Relaxed structures: amorphous SiO2/HfO2 with an oxide layer of 75% Te and 25% Mo

Each slab has the added oxide between SiO2 below and HfO2 above. Learned potentials melted, quenched and relaxed it. DFT then relaxed only its middle, for up to 12 steps.

A slab (Hf24Mo2O114Si24Te6), relaxed in r2SCAN:
170
Lattice="10.5 0 0 0 10.5 0 0 0 30" pbc="T T F"
O 4.976 3.59 5.138
O 7.311 4.863 5.19
O 5.118 6.359 5.199
O 5.819 0.955 5.34
O 6.064 8.851 5.251
O 8.697 2.614 5.444
O 8.28 0.032 5.471
O 0.345 1.408 5.517
O 3.318 1.573 5.617
Si 5.746 4.946 5.655
Si 4.845 2.131 5.89
O 9.864 5.05 5.948
Si 5.002 7.804 5.928
O 3.46 8.271 5.854
Si 6.719 10.214 5.875
Si 9.296 1.217 6.021
Si 8.514 4.124 6.002
Si 1.825 1.175 6.195
O 1.703 10.051 6.2
O 1.164 7.209 6.406
Si 2.095 8.552 6.68
Si 0.31 5.913 6.98
O 5.679 4.941 7.287
O 5.481 2.404 7.401
O 1.847 2.175 7.483
O 7.958 3.794 7.499
O 5.318 7.782 7.528
O 6.62 9.999 7.513
O 9.252 0.925 7.65
O 1.253 4.799 7.712
Si 6.4 3.652 7.971
O 9.771 6.56 8.005
O 2.117 8.838 8.279
Si 1.799 3.466 8.461
Si 5.643 9.071 8.462
O 8.858 8.914 8.679
O 4.357 10.012 8.78
Si 8.902 0.023 8.964
O 3.239 3.894 9.148
Si 9.403 7.487 9.248
Si 2.885 9.729 9.41
O 6.543 3.632 9.545
O 0.9 2.889 9.704
O 7.57 0.534 9.793
O 6.059 8.439 9.899
O 2.386 0.67 9.989
O 8.256 6.648 10.029
O 10.096 0.152 10.055
O 0.144 7.66 10.28
O 2.893 8.658 10.592
Si 3.47 4.264 10.742
Si 1.682 1.935 10.794
O 3.081 5.847 10.883
Si 6.446 3.732 11.136
Si 7.23 0.731 11.385
O 4.945 4.231 11.401
O 2.7 3.018 11.489
Si 3.078 7.35 11.513
Si 5.934 8.454 11.526
Si 8.094 6.346 11.608
Si 10.111 0.184 11.69
O 6.647 2.216 11.702
O 7.496 4.825 11.771
Si 0.206 7.686 11.928
O 6.215 10.038 11.897
O 0.751 1.307 11.967
O 4.555 7.774 12.127
O 8.639 0.656 12.186
O 7.07 7.485 12.167
O 10.393 9.233 12.324
O 9.524 6.621 12.352
O 1.72 7.335 12.411
O 10.427 3.666 14.401
Te 8.848 2.704 14.684
O 0.304 7.686 14.726
Te 3.892 9.765 14.878
O 9.549 1.011 14.977
O 1.877 10.044 14.957
O 5.816 8.991 15.12
O 2.14 5.238 15.187
O 3.189 8.034 15.525
Te 6.83 7.546 15.753
Mo 0.913 8.751 15.876
Mo 0.861 4.447 16.047
O 5.379 6.324 16.035
O 4.098 0.332 16.349
O 10.074 5.518 16.351
O 9.996 9.566 16.483
O 0.961 2.506 16.572
O 8.72 2.869 16.552
Te 3.627 6.746 16.948
Hf 9.849 1.159 17.131
O 1.461 7.779 17.41
O 7.141 7.974 17.511
Te 2.807 1.714 17.608
O 1.386 0.385 17.737
O 1.711 4.626 17.736
O 8.043 0.31 17.778
O 4.384 8.027 18.036
Te 6.633 0.823 18.877
O 3.537 0.606 19.084
O 10.065 1.923 19.108
O 7.515 2.656 19.2
O 4.78 2.972 19.157
O 4.938 5.797 19.23
O 7.424 5.855 19.25
O 2.01 2.481 19.336
O 10.205 5.979 19.326
Hf 6.14 7.532 19.258
O 10.16 9.485 19.344
Hf 0.808 7.759 19.401
O 5.846 9.534 19.574
Hf 6.297 4.201 19.696
Hf 1.192 4.479 19.654
Hf 1.178 0.491 19.887
O 2.183 6.338 19.867
O 2.146 9.075 20.123
O 7.759 0.584 20.506
Hf 8.944 2.451 20.727
O 7.711 7.834 20.698
Hf 4.014 9.765 20.705
Hf 3.702 2.403 20.781
Hf 8.811 5.965 20.769
Hf 3.809 5.864 20.897
Hf 8.912 9.427 20.909
O 10.301 4.091 21.149
O 2.611 4.189 21.055
O 7.798 4.198 21.142
O 4.777 7.738 21.129
O 5.089 0.895 21.329
O 10.252 7.724 21.287
O 10.21 0.716 21.355
O 2.501 0.801 21.352
O 5.118 4.261 21.364
O 3.886 9.509 22.949
O 9.135 9.508 22.948
O 3.886 2.5 22.957
O 9.137 2.496 22.956
O 3.889 5.993 22.952
O 9.136 5.998 22.952
O 6.412 2.495 23.146
O 1.159 5.995 23.149
O 1.159 9.5 23.146
O 6.409 9.494 23.149
O 1.162 2.498 23.156
O 6.41 5.991 23.153
Hf 0.043 0.748 23.441
Hf 5.293 0.745 23.438
Hf 0.045 4.245 23.444
Hf 5.294 4.242 23.443
Hf 0.047 7.748 23.436
Hf 5.299 7.743 23.439
Hf 2.63 2.497 24.543
Hf 7.877 2.493 24.539
Hf 2.631 5.995 24.535
Hf 7.882 5.992 24.538
Hf 2.63 9.5 24.533
Hf 7.882 9.497 24.535
O 3.919 0.748 24.912
O 9.168 0.745 24.913
O 3.921 4.247 24.916
O 9.169 4.247 24.912
O 3.923 7.749 24.905
O 9.174 7.749 24.905
O 1.478 0.745 24.967
O 6.726 0.745 24.964
O 1.481 4.249 24.97
O 6.729 4.241 24.968
O 1.484 7.748 24.958
O 6.734 7.743 24.964

A slab (Hf24Mo2O114Si24Te6), relaxed in r2SCAN:
170
Lattice="10.5 0 0 0 10.5 0 0 0 31" pbc="T T F"
O 4.485 0.013 5.13
O 4.401 7.62 5.192
O 4.502 2.638 5.676
Si 3.951 9.093 5.728
O 2.312 8.982 5.77
O 3.802 5.15 5.872
Si 5.057 1.201 6.127
O 6.688 1.162 6.292
O 2.048 3.235 6.504
Si 3.596 3.694 6.52
Si 4.222 6.594 6.473
O 0.42 6.954 6.906
Si 1.615 8.083 6.979
O 10.227 4.294 7.129
O 8.996 0.065 7.178
O 5.656 6.439 7.215
O 4.698 9.013 7.192
O 8.428 6.353 7.405
O 2.917 7.122 7.388
Si 7.608 0.792 7.608
O 4.47 0.941 7.644
Si 0.862 3.185 7.604
Si 9.959 5.845 7.646
O 0.477 1.61 7.787
O 0.916 9.347 7.78
Si 10.395 0.1 8.041
O 4.059 3.789 8.068
Si 6.963 6.134 8.107
Si 5.059 10.08 8.34
O 6.933 4.547 8.398
O 8.03 2.126 8.479
O 6.671 10.283 8.507
O 1.39 3.783 9.031
O 10.331 5.958 9.206
Si 7.307 3.288 9.368
Si 3.053 3.76 9.383
O 6.848 7.075 9.416
O 9.938 0.075 9.59
O 4.135 9.712 9.61
O 6.016 2.609 10.079
O 3.454 2.495 10.34
O 3.473 5.059 10.271
O 0.311 8.288 10.415
O 8.333 3.753 10.547
Si 0.117 6.698 10.595
Si 9.751 9.464 10.724
Si 7.021 7.8 10.847
O 8.271 8.835 10.777
Si 4.853 2.219 11.136
Si 4.504 9.656 11.187
O 1.439 6.201 11.323
O 5.789 8.74 11.252
O 9.287 6.414 11.447
O 4.823 0.67 11.608
Si 2.772 5.42 11.687
O 10.273 2.926 12.109
Si 8.722 3.434 12.089
O 6.96 6.72 12.054
O 10.104 10.185 12.124
O 3.4 8.985 12.202
O 2.418 4.026 12.425
O 5.094 2.982 12.557
O 3.722 6.373 12.604
O 7.62 2.432 12.71
O 8.65 4.635 13.184
Te 8.533 6.501 13.211
Si 3.561 7.804 13.318
Te 1.218 2.908 13.402
Si 6.287 2.659 13.644
O 0.007 6.854 13.582
Si 9.649 10.046 13.658
O 8.214 9.288 13.844
O 2.343 7.699 14.435
O 4.793 8.252 14.351
O 9.318 0.896 14.455
O 6.132 1.284 14.471
O 0.367 9.327 14.486
O 6.346 3.992 14.629
O 0.807 4.141 14.62
Si 0.708 7.763 14.67
Hf 7.601 0.127 15.291
Te 4.103 8.991 16.008
O 0.232 7.297 16.189
O 8.024 1.935 16.348
O 7.44 6.268 16.377
O 0.379 2.003 16.544
O 9.591 4.397 16.541
Te 6.612 4.536 16.493
O 8.306 9.258 16.644
O 5.659 10.044 16.591
O 4.862 5.117 16.652
O 3.575 1.097 17.042
Mo 9.407 2.693 17.149
Te 0.945 5.36 17.08
O 4.494 7.616 17.102
Hf 8.699 7.506 17.397
Te 0.418 10.374 17.767
Mo 4.9 0.752 18.056
O 5.962 2.173 18.264
O 10.19 6.159 18.346
O 2.261 6.366 18.289
O 9.432 1.042 18.418
O 1.947 9.28 18.401
O 0.826 3.891 18.487
Hf 4.383 6.012 18.451
O 8.668 3.368 18.822
O 10.009 8.874 18.817
O 1.355 1.057 18.999
O 3.556 4.153 19.026
O 6.134 4.927 19.023
O 7.94 7.387 19.217
O 4.522 9.881 19.179
O 3.844 1.678 19.562
Hf 1.277 7.672 19.633
Hf 2.134 2.882 19.685
O 5.351 7.259 19.722
O 7.283 10.491 19.7
Hf 5.239 3.309 19.984
Hf 9.851 4.699 19.992
Hf 8.441 1.609 20.176
Hf 2.57 10.342 20.267
O 3.054 8.133 20.356
Hf 8.432 9.05 20.358
O 10.062 2.876 20.901
O 0.488 6.236 20.871
Hf 6.641 6.16 20.915
O 6.899 2.639 21.01
O 8.364 5.229 21.032
Hf 4.914 8.709 21.081
O 1.044 9.245 21.05
O 4.924 5.049 21.196
O 9.332 0.179 21.289
O 1.872 4.005 21.282
O 1.87 1.331 21.547
O 6.931 8.357 21.592
O 4.393 2.704 21.825
O 3.991 10.377 21.813
O 9.488 8.048 22.052
Hf 0.693 2.735 22.624
Hf 3.469 4.486 22.635
O 4.384 7.762 22.675
Hf 0.298 6.332 22.947
Hf 0.132 9.745 22.859
Hf 6.083 2.589 22.984
O 6.802 6.322 22.992
O 6.857 0.659 23.078
O 2.312 6.03 23.223
Hf 3.215 0.939 23.458
O 10.405 4.363 23.504
Hf 8.078 7.982 23.539
O 10.364 1.195 23.6
O 2.463 2.867 23.63
O 5.097 4.491 23.732
O 7.885 3.07 23.796
O 1.93 9.994 23.761
O 0.843 7.905 24.009
Hf 2.935 8.062 24.013
O 9.141 6.404 24.245
O 9.02 9.661 24.157
O 4.932 1.681 24.282
Hf 8.653 1.319 24.716
O 4.052 9.795 24.713
Hf 5.971 10.246 24.695
Hf 5.739 6.204 24.755
Hf 8.778 4.446 24.93
O 6.537 8.274 24.865
O 3.985 6.935 25.257
O 7.123 5.205 25.729
O 9.376 2.791 25.835
O 7.211 0.627 25.886

A slab (Hf24Mo2O114Si24Te6), relaxed in r2SCAN:
170
Lattice="10.5 0 0 0 10.5 0 0 0 30" pbc="T T F"
O 0.985 2.749 5.065
O 1.237 5.369 5.191
O 4.037 5.784 5.262
O 2.121 0.061 5.439
O 10.129 0.573 5.439
O 2.299 7.861 5.416
O 9.185 4.072 5.647
Si 2.515 6.272 5.739
O 8.583 8.67 5.744
Si 1.067 1.28 5.774
O 7.373 2.01 5.827
Si 0.334 4.105 5.762
O 6.572 4.59 5.75
O 6.233 7.219 5.81
Si 5.492 5.781 6.076
Si 7.741 3.559 6.278
Si 1.964 9.177 6.314
O 6.373 9.893 6.283
Si 7.108 8.425 6.443
Si 9.562 9.841 6.352
Si 7.122 0.737 6.842
O 0.416 9.106 6.864
O 1.441 1.63 7.343
O 8.574 0.166 7.369
O 0.587 4.054 7.362
O 2.531 6.176 7.357
O 5.068 5.57 7.637
O 2.905 9.26 7.64
O 7.752 3.458 7.934
O 3.155 3.699 7.907
O 7.347 8.009 8.002
O 6.284 1.317 8.098
Si 1.657 3.068 8.079
Si 3.575 5.255 8.191
Si 6.876 2.572 8.965
Si 2.647 9.513 9.259
Si 8.023 7.727 9.448
O 1.202 2.807 9.579
O 9.183 8.834 9.566
O 5.796 3.565 9.682
O 3.422 5.628 9.718
O 1.287 8.755 9.735
O 2.496 0.566 9.816
O 8.688 6.264 9.835
O 7.735 1.939 10.19
O 3.848 8.873 10.15
O 10.479 0.431 10.384
Si 1.246 1.428 10.443
Si 10.438 9.309 10.444
O 6.891 7.987 10.569
Si 6 3.97 11.264
Si 3.389 5.518 11.315
Si 8.84 5.464 11.273
O 10.052 4.359 11.358
O 6.492 10.465 11.427
O 7.43 4.69 11.517
Si 7.117 1.429 11.612
Si 3.739 8.472 11.731
O 2.185 4.585 11.784
O 4.807 4.897 11.791
O 1.185 2.153 11.903
O 3.15 6.985 11.893
Si 6.638 8.915 11.869
O 10.28 8.78 11.957
O 6.005 2.545 12.055
Si 0.869 3.747 12.123
O 9.108 6.499 12.489
O 5.199 8.478 12.453
O 2.819 9.543 12.539
O 8.225 1.367 12.761
Si 9.298 8.037 13.018
O 7.813 8.713 12.954
O 0.63 3.846 13.729
Te 8.603 2.509 14.269
O 9.96 8.092 14.482
Te 3.196 9.817 14.463
O 2.772 7.926 14.598
O 1.496 0.051 14.71
O 9.65 0.926 14.666
O 7.031 2.316 15.207
Mo 0.776 4.362 15.528
O 2.277 5.297 15.494
O 10.026 5.497 15.551
O 1.929 2.418 15.836
Te 0.436 1.091 16.099
O 9.98 2.923 16.071
O 8.258 9.227 16.306
O 4.649 6.817 16.441
Te 9.609 8.017 16.427
Te 2.889 7.35 16.465
O 3.344 9.287 16.56
O 0.536 9.149 17.032
O 4.548 1.407 17.203
Hf 6.332 2.526 17.16
O 4.636 3.931 17.191
Hf 3.053 2.795 17.509
O 7.603 1.012 17.567
O 1.244 4.293 17.622
O 7.164 4.403 17.644
Hf 5.424 5.705 18.059
O 5.788 9.61 18.133
Hf 3.982 10.214 18.326
O 2.334 1.04 18.523
Te 7.644 9.849 18.488
O 6.617 7.159 18.753
O 3.657 6.186 18.996
O 9.954 7.923 19.072
O 9.707 0.209 19.204
O 6.363 2.602 19.198
O 9.908 2.865 19.172
O 9.684 5.238 19.216
O 2.702 8.739 19.159
Hf 0.731 9.413 19.33
O 2.586 3.377 19.414
Mo 0.744 4.163 19.418
Hf 7.765 4.159 19.62
O 5.941 5.048 19.989
O 4.337 0.465 20.222
O 7.247 0.09 20.272
O 1.235 5.598 20.486
Hf 2.876 7.168 20.503
Hf 9.851 1.502 20.71
Hf 2.745 1.712 20.675
Hf 9.739 6.818 20.692
Hf 6.495 6.903 20.72
Hf 6.039 1.536 20.796
O 1.117 0.393 20.856
O 8.113 5.566 21.034
O 0.892 2.96 21.131
O 1.003 8.123 21.111
O 8.056 2.686 21.153
O 4.624 7.827 21.177
O 8.131 8.061 21.204
O 4.417 2.756 21.304
O 6.286 1.642 22.849
O 9.787 1.642 22.844
O 6.285 6.896 22.849
O 2.777 1.639 22.851
O 2.775 6.891 22.852
O 9.782 6.895 22.855
O 6.283 4.167 23.041
O 9.781 4.17 23.042
O 2.79 9.416 23.047
O 6.289 9.419 23.039
O 9.792 9.417 23.047
O 2.78 4.163 23.051
Hf 1.029 3.049 23.334
Hf 4.533 3.051 23.336
Hf 8.034 3.051 23.33
Hf 1.039 8.3 23.341
Hf 4.539 8.302 23.334
Hf 8.039 8.302 23.335
Hf 2.79 0.385 24.436
Hf 6.292 0.384 24.431
Hf 9.792 0.387 24.432
Hf 2.781 5.634 24.436
Hf 6.284 5.636 24.43
Hf 9.781 5.635 24.436
O 1.034 1.674 24.805
O 4.536 1.676 24.804
O 8.043 1.676 24.799
O 1.033 6.924 24.813
O 4.531 6.926 24.802
O 8.03 6.928 24.808
O 1.027 4.483 24.863
O 4.535 4.487 24.861
O 8.031 4.485 24.858
O 1.044 9.732 24.868
O 4.545 9.735 24.863
O 8.039 9.735 24.86

A slab (Hf24Mo2O114Si24Te6), relaxed in r2SCAN:
170
Lattice="10.5 0 0 0 10.5 0 0 0 30" pbc="T T F"
O 5.09 1.649 5.168
O 2.459 2.173 5.184
O 3.092 10.142 5.151
O 7.808 2.2 5.433
O 2.63 7.328 5.458
Si 3.602 1.123 5.654
O 10.441 2.784 5.748
O 6.095 4.151 5.695
O 2.141 4.635 5.842
O 9.418 0.23 5.912
Si 6.279 2.517 5.885
O 0.182 6.115 5.904
Si 3.26 8.761 6.001
Si 1.507 3.139 6.081
Si 9.194 1.832 6.21
Si 1.749 6.162 6.234
O 4.846 8.746 6.225
O 8.343 5.433 6.341
O 9.32 8.074 6.468
O 6.265 6.781 6.641
Si 6.777 5.261 6.685
Si 9.443 6.507 6.84
O 7.219 9.412 6.763
Si 8.832 9.543 6.864
Si 6.088 8.315 7.131
O 3.617 1.126 7.285
O 6.202 2.205 7.484
O 2.619 8.9 7.479
O 1.699 2.822 7.676
O 8.988 1.961 7.835
O 1.749 6.509 7.841
O 6.53 4.688 8.185
Si 3.077 2.262 8.312
O 4.138 3.494 8.412
O 9.324 9.931 8.363
O 9.465 6.393 8.471
Si 5.746 3.326 8.562
Si 2.61 7.685 8.553
O 5.972 8.357 8.764
O 3.969 6.852 8.867
Si 9.278 0.906 9.052
O 2.969 1.668 9.804
Si 5.064 7.517 9.828
O 0.115 1.022 9.972
O 6.115 2.837 10.045
Si 9.626 6.752 10.039
O 1.989 8.108 9.96
O 8.178 1.212 10.187
O 9.739 8.325 10.491
O 5.885 0.193 10.584
O 0.509 6.102 10.659
Si 6.736 1.546 10.781
O 5.556 6.278 10.764
O 8.309 6.274 10.859
O 4.47 8.631 10.851
Si 1.726 7.102 11.228
Si 2.743 2.001 11.362
O 1.982 3.449 11.489
Si 0.164 0.956 11.602
Si 5.608 9.475 11.638
O 6.893 8.492 11.749
O 2.938 6.221 11.763
O 1.744 0.885 11.988
Si 10.047 8.602 12.085
O 4.088 2.056 12.223
O 10.03 2.325 12.249
Si 7.694 7.104 12.154
O 9.935 10.2 12.305
O 6.678 1.852 12.388
O 1.056 8.062 12.371
Te 4.865 5.887 12.543
Te 0.542 3.918 12.672
O 8.996 7.716 12.94
O 6.83 6.045 13.005
O 5.168 10.256 13.004
Si 5.273 1.386 13.107
O 4.71 7.552 13.343
O 1.182 3.415 14.276
O 5.196 1.946 14.603
O 2.907 8.276 14.885
Te 1.838 9.757 15.236
O 0.3 8.685 15.254
Mo 4.766 7.758 15.396
O 6.278 8.512 15.401
O 4.939 6.045 15.565
Te 7.666 3.207 15.656
O 4.158 10.475 15.934
O 7.718 4.879 16.367
Mo 4.668 1.546 16.481
O 1.377 5.585 16.49
O 8.877 2.271 16.732
O 3.266 2.553 16.819
O 6.249 2.595 16.781
Te 0.882 3.866 16.934
O 9.393 6.624 16.905
Hf 0.585 7.499 16.933
O 1.888 9.45 17.091
O 4.234 8.001 17.256
O 9.957 4.146 18.202
Hf 8.248 5.817 18.246
Te 4.205 5.982 18.154
O 4.889 1.132 18.279
O 6.073 6.216 18.317
O 10.267 8.384 18.54
O 1.868 3.853 18.617
O 1.943 7.347 18.597
O 10.003 0.595 18.716
O 7.442 0.57 18.8
Hf 3.114 9.066 18.805
Hf 8.668 2.234 18.867
O 7.53 3.945 18.904
O 2.415 0.589 19.02
O 7.761 7.737 18.961
Hf 3.334 2.409 19.195
O 4.474 4.257 19.174
Hf 8.749 9.488 19.268
O 4.184 7.009 19.758
O 4.899 9.409 19.769
O 9.811 5.938 19.936
Hf 5.972 0.576 20.209
Hf 6.132 7.614 20.184
Hf 0.769 0.625 20.274
O 10.037 2.485 20.344
Hf 6.133 3.94 20.33
Hf 0.535 4.301 20.256
Hf 0.648 7.545 20.26
O 4.788 2.221 20.565
O 2.036 9.19 20.615
O 7.318 2.257 20.731
O 2.022 2.419 20.75
O 1.773 5.815 20.801
O 6.924 5.798 20.789
O 7.215 9.389 20.792
O 9.992 9.423 20.787
O 0.797 0.587 22.395
O 6.046 0.582 22.407
O 0.792 4.082 22.396
O 6.042 4.077 22.409
O 0.794 7.584 22.397
O 6.043 7.573 22.408
O 3.326 0.582 22.591
O 8.574 0.58 22.601
O 3.322 4.086 22.593
O 8.569 4.077 22.609
O 3.324 7.584 22.593
O 8.572 7.579 22.604
Hf 2.208 2.333 22.874
Hf 7.457 2.327 22.895
Hf 2.207 5.834 22.877
Hf 7.457 5.828 22.895
Hf 2.209 9.334 22.877
Hf 7.461 9.329 22.891
Hf 4.792 0.58 23.988
Hf 10.05 0.581 23.986
Hf 4.791 4.081 23.989
Hf 10.049 4.078 23.988
Hf 4.791 7.58 23.989
Hf 10.047 7.58 23.987
O 0.845 2.333 24.353
O 3.645 2.333 24.404
O 6.087 2.327 24.368
O 8.902 2.327 24.421
O 0.843 5.831 24.354
O 3.645 5.834 24.409
O 6.088 5.826 24.368
O 8.903 5.831 24.417
O 0.843 9.335 24.352
O 3.644 9.332 24.411
O 6.087 9.33 24.358
O 8.901 9.331 24.417

A slab (Hf24Mo2O114Si24Te6), relaxed in r2SCAN:
170
Lattice="10.5 0 0 0 10.5 0 0 0 30" pbc="T T F"
O 4.387 8.602 5.094
O 2.157 7.042 5.234
O 7.006 9.18 5.259
O 1.742 9.541 5.312
O 4.971 0.527 5.504
O 9.665 8.575 5.521
Si 2.89 8.423 5.669
Si 5.517 9.542 5.81
O 5.868 2.868 5.948
O 10.315 5.756 5.913
O 10.125 0.453 6.041
O 2.182 4.626 5.973
O 7.888 6.806 6.017
O 8.047 4.34 6.118
Si 8.16 8.385 6.092
Si 0.329 9.527 6.131
Si 1.388 6 6.211
O 3.144 2.26 6.256
Si 4.702 1.822 6.415
O 0.4 2.81 6.432
Si 8.85 5.644 6.582
Si 1.938 3.24 6.736
Si 7.188 3.207 6.84
Si 9.874 1.693 7.013
O 8.286 2.009 6.995
O 3.113 8.473 7.286
O 5.635 9.435 7.424
O 1.496 6.551 7.742
O 8.072 8.752 7.687
O 0.643 9.047 7.669
O 4.987 1.571 8.008
O 8.966 5.626 8.205
Si 1.843 8.073 8.21
O 1.97 3.516 8.321
O 6.578 3.609 8.31
O 10.328 1.296 8.498
Si 6.776 9.222 8.55
Si 5.49 2.677 9.1
O 7.316 0.012 9.384
Si 9.577 6.092 9.634
Si 2.558 2.959 9.73
O 4.132 3.325 9.662
O 2.283 8.195 9.712
O 6.123 8.254 9.721
O 1.99 1.427 9.924
O 0.498 5.37 9.874
Si 0.382 1.113 9.979
O 9.878 7.677 9.968
O 6.178 2.078 10.416
O 10.477 10.175 10.59
Si 6.849 0.676 10.798
O 10.104 2.258 10.839
O 8.58 5.538 10.789
O 2.039 3.695 11.066
Si 2.544 7.766 11.244
Si 10.28 8.693 11.204
Si 1.291 5.089 11.252
Si 5.617 8.562 11.262
O 2.46 6.179 11.509
O 5.828 10.148 11.499
O 4.057 8.221 11.582
O 8.027 1.003 11.846
O 1.202 8.362 11.962
Si 9.148 2.121 12.13
Si 9.023 5.069 12.284
O 6.543 7.757 12.325
O 9.089 8.552 12.3
O 0.158 5.093 12.422
O 8.502 3.555 12.517
O 3.616 0.845 12.885
Si 7.958 7.708 13.122
O 10.094 1.62 13.342
O 8.38 6.142 13.305
Mo 4.069 1.046 14.495
O 1.946 2.505 14.473
O 7.844 8.319 14.62
O 4.819 2.801 14.73
O 5.347 10.442 14.796
Mo 0.374 2.075 14.967
O 9.86 3.555 15.146
O 2.762 0.378 15.615
O 10.266 0.485 15.686
O 2.215 8.34 16.131
Te 2.81 6.375 16.235
Te 6.957 8.46 16.342
Te 5.151 3.541 16.468
O 3.51 4.417 16.635
O 7.951 9.97 16.832
O 0.686 2.543 17.038
Te 9.99 9.698 17.139
Te 9.711 3.792 17.222
O 8.039 7.209 17.198
Te 3.044 9.657 17.2
O 4.652 1.967 17.297
O 8.26 2.622 17.298
O 4.303 6.966 17.252
O 1.324 6.186 17.356
O 1.324 10.38 17.718
O 9.645 0.441 18.604
O 9.925 8.345 19.042
O 2.768 8.431 18.98
O 3.062 0.562 19.105
O 6.355 0.578 19.097
O 6.329 3.099 19.143
O 9.97 3.07 19.13
O 6.374 5.803 19.077
O 9.804 5.79 19.122
O 6.333 8.339 19.071
Hf 1.279 1.755 19.166
O 2.857 3.036 19.165
Hf 7.97 1.779 19.264
O 2.898 5.893 19.335
Hf 8.067 6.957 19.343
Hf 1.099 6.858 19.375
Hf 4.662 6.919 19.378
Hf 4.682 1.767 19.455
O 1.045 0.264 20.587
Hf 9.869 9.605 20.637
Hf 6.389 9.652 20.605
O 8.205 0.259 20.743
Hf 2.867 4.371 20.679
Hf 6.379 4.417 20.662
Hf 9.85 4.395 20.708
Hf 2.88 9.638 20.654
O 4.654 0.24 20.928
O 1.069 5.478 20.904
O 4.673 5.489 20.912
O 8.104 5.511 20.898
O 1.109 2.911 21.044
O 8.139 2.934 21.011
O 4.549 8.21 21.019
O 8.133 8.207 21.024
O 4.613 2.974 21.11
O 1.139 8.211 21.062
O 6.368 4.074 22.749
O 9.866 4.076 22.749
O 2.873 9.322 22.745
O 6.368 9.326 22.748
O 9.874 9.328 22.744
O 2.867 4.077 22.75
O 2.87 1.549 22.936
O 6.365 1.548 22.94
O 9.867 1.551 22.942
O 2.867 6.798 22.946
O 6.372 6.796 22.937
O 9.864 6.8 22.943
Hf 1.118 2.666 23.229
Hf 4.616 2.668 23.231
Hf 8.116 2.666 23.231
Hf 1.117 7.914 23.228
Hf 4.62 7.914 23.23
Hf 8.117 7.916 23.228
Hf 2.87 0.078 24.327
Hf 6.366 0.081 24.331
Hf 9.869 0.079 24.329
Hf 2.864 5.328 24.336
Hf 6.368 5.33 24.333
Hf 9.863 5.328 24.334
O 1.115 4.032 24.704
O 4.614 4.036 24.706
O 8.115 4.036 24.704
O 1.122 9.283 24.7
O 4.621 9.285 24.702
O 8.121 9.289 24.696
O 1.121 1.224 24.752
O 4.615 1.229 24.759
O 8.115 1.229 24.758
O 1.111 6.475 24.758
O 4.62 6.477 24.756
O 8.113 6.481 24.764
